Relaxed point defects in VGe3Ni12 (Im-3m)

Each is one defect in a periodic cell, named by the atoms that it adds and removes. Nearby atoms may have rearranged, and its site needn't be the most stable one. Unless it was free, the lattice is the bulk crystal's, which may come from another functional.

One V vacancy (Ge12Ni48V3, net moment 2.8 μB), relaxed in r2SCAN:
63
Lattice="7.0558 7.0558 0 0 -7.0558 7.0558 7.0558 0 -7.0558" pbc="T T T"
Ni 5.317 0 -5.317
Ni 7.056 1.739 -5.317
Ni 10.579 1.778 -5.278
Ni 8.834 3.523 -5.278
Ni 12.334 3.532 -5.278
Ni 10.588 5.278 -5.278
Ge 7.056 0 -3.556
Ge 3.528 0 -3.528
Ni 8.834 1.778 -3.532
Ni 12.334 1.778 -3.523
Ge 7.056 3.528 -3.528
V 10.584 3.528 -3.528
Ni 8.834 5.278 -3.523
Ni 12.334 5.278 -3.532
Ni 10.588 1.778 -1.778
Ni 8.834 3.532 -1.778
Ni 12.334 3.523 -1.778
Ni 10.579 5.278 -1.778
Ni 7.056 -1.748 -1.748
Ni 1.739 0 -1.739
Ni 5.308 0 -1.748
Ni 8.804 0 -1.748
Ni 7.056 1.748 -1.748
Ni 7.056 5.317 -1.739
Ni 5.317 -5.317 0
Ge 7.056 -3.556 0
Ge 3.528 -3.528 0
Ni 1.739 -1.739 0
Ni 5.308 -1.748 0
Ni 8.804 -1.748 0
Ge 3.499 0 0
V 7.056 0 0
Ge 10.612 0 0
Ni 1.739 1.739 0
Ni 5.308 1.748 0
Ni 8.804 1.748 0
Ge 3.528 3.528 0
Ge 7.056 3.556 0
Ni 5.317 5.317 0
Ni 0 -1.739 1.739
Ni 7.056 -1.748 1.748
Ni 1.739 0 1.739
Ni 5.308 0 1.748
Ni 8.804 0 1.748
Ni 7.056 1.748 1.748
Ni 3.532 -5.278 1.778
Ni 1.778 -3.523 1.778
Ni 5.278 -3.532 1.778
Ni 3.523 -1.778 1.778
Ni 1.778 -5.278 3.532
Ni 5.278 -5.278 3.523
Ge 0 -3.528 3.528
V 3.528 -3.528 3.528
Ni 1.778 -1.778 3.523
Ni 5.278 -1.778 3.532
Ge 3.528 0 3.528
Ge 7.056 0 3.556
Ni 0 -5.317 5.317
Ni 3.523 -5.278 5.278
Ni 1.778 -3.532 5.278
Ni 5.278 -3.523 5.278
Ni 3.532 -1.778 5.278
Ni 5.317 0 5.317

One Ni vacancy (Ge12Ni47V4), relaxed in r2SCAN:
63
Lattice="7.0558 7.0558 0 0 -7.0558 7.0558 7.0558 0 -7.0558" pbc="T T T"
V 7.056 0.045 -7.011
Ni 12.366 5.314 -7.05
Ni 7.056 -1.738 -5.304
Ni 5.332 0.015 -5.304
Ni 8.779 0.015 -5.304
Ni 10.564 1.78 -5.276
Ni 8.81 3.522 -5.282
Ni 12.331 3.527 -5.275
Ni 10.582 5.278 -5.275
Ge 7.056 0.029 -3.566
Ge 7.056 3.495 -3.561
Ge 7.056 -3.525 -3.525
Ni 8.81 1.773 -3.534
Ni 12.331 1.781 -3.528
V 10.572 3.523 -3.533
Ni 8.827 5.272 -3.528
Ni 12.33 5.279 -3.528
Ni 5.308 -0.001 -1.752
Ni 8.804 -0.001 -1.752
Ni 7.056 1.743 -1.757
Ni 10.582 1.781 -1.778
Ni 8.827 3.528 -1.784
Ni 12.33 3.528 -1.777
Ni 10.579 5.275 -1.781
Ni 7.056 -5.304 -1.738
Ni 7.056 -1.75 -1.75
Ni 12.366 0.006 -1.742
Ni 7.056 5.321 -1.735
Ni 5.332 -5.304 0.015
Ni 8.779 -5.304 0.015
Ge 7.056 -3.566 0.029
Ge 3.524 -3.525 0.003
Ni 5.308 -1.752 -0.001
Ni 8.804 -1.752 -0.001
Ni 1.746 -1.742 0.006
Ge 3.525 0.002 0.002
V 7.056 -0.003 -0.003
Ge 10.587 0.002 0.002
Ni 5.306 1.748 0
Ni 8.806 1.748 0
Ge 3.532 3.531 0.003
Ge 7.056 3.527 -0.001
Ni 7.056 -1.757 1.743
Ni 5.306 0 1.748
Ni 8.806 0 1.748
Ni 7.056 1.747 1.747
Ni 3.548 -5.276 1.78
Ni 1.781 -3.528 1.781
Ni 5.302 -3.534 1.773
Ni 3.53 -1.778 1.781
Ge 3.524 -7.053 3.531
Ni 1.781 -5.275 3.527
Ni 5.302 -5.282 3.522
V 3.54 -3.533 3.523
Ni 1.781 -1.777 3.528
Ni 5.285 -1.784 3.528
Ge 3.532 0.003 3.531
Ge 7.056 -0.001 3.527
Ni 1.746 -7.05 5.314
Ni 3.53 -5.275 5.278
Ni 1.781 -3.528 5.279
Ni 5.285 -3.528 5.272
Ni 3.533 -1.781 5.275

One Ge vacancy (Ge11Ni48V4), relaxed in r2SCAN:
63
Lattice="7.0558 7.0558 0 0 -7.0558 7.0558 7.0558 0 -7.0558" pbc="T T T"
Ni 8.803 1.75 -7.052
Ni 5.309 0.004 -5.306
Ni 8.803 0.004 -5.306
Ni 7.056 1.774 -5.282
Ni 10.59 1.776 -5.28
Ni 8.83 3.528 -5.25
Ni 12.34 3.528 -5.282
Ni 10.59 5.28 -5.28
Ge 3.528 0 -3.528
Ge 7.056 0.048 -3.528
Ni 8.83 1.806 -3.528
Ni 12.34 1.774 -3.528
V 10.537 3.528 -3.528
Ni 8.83 5.25 -3.528
Ni 12.34 5.282 -3.528
Ni 5.309 0.004 -1.75
Ni 8.803 0.004 -1.75
Ni 7.056 1.774 -1.774
Ni 10.59 1.776 -1.776
Ni 8.83 3.528 -1.806
Ni 12.34 3.528 -1.774
Ni 7.056 5.282 -1.774
Ni 10.59 5.28 -1.776
Ni 8.803 7.052 -1.75
Ni 7.056 -1.746 -1.746
Ni 5.309 -5.306 0.004
Ge 3.528 -3.528 0
Ge 7.056 -3.528 0.048
Ni 5.309 -1.75 0.004
Ni 8.803 -1.75 0.004
V 0 0 0
Ge 3.528 0 0
V 7.056 0 0
Ge 10.584 0 0
Ni 5.309 1.75 -0.004
Ni 8.803 1.75 -0.004
Ge 3.528 3.528 0
Ge 7.056 3.528 -0.048
Ni 5.309 5.306 -0.004
Ni 8.803 5.306 -0.004
Ni 0 -1.746 1.746
Ni 7.056 1.746 1.746
Ni 3.522 -5.28 1.776
Ni 1.772 -3.528 1.774
Ni 5.281 -3.528 1.806
Ni 3.522 -1.776 1.776
Ni 7.056 -1.774 1.774
Ni 5.309 -0.004 1.75
Ni 8.803 -0.004 1.75
Ni 1.772 -5.282 3.528
Ni 5.281 -5.25 3.528
Ge 0 -3.528 3.528
V 3.574 -3.528 3.528
Ni 1.772 -1.774 3.528
Ni 5.281 -1.806 3.528
Ge 3.528 0 3.528
Ge 7.056 -0.048 3.528
Ni 0 -5.31 5.31
Ni 3.522 -5.28 5.28
Ni 1.772 -3.528 5.282
Ni 5.281 -3.528 5.25
Ni 3.522 -1.776 5.28
Ni 5.309 -0.004 5.306
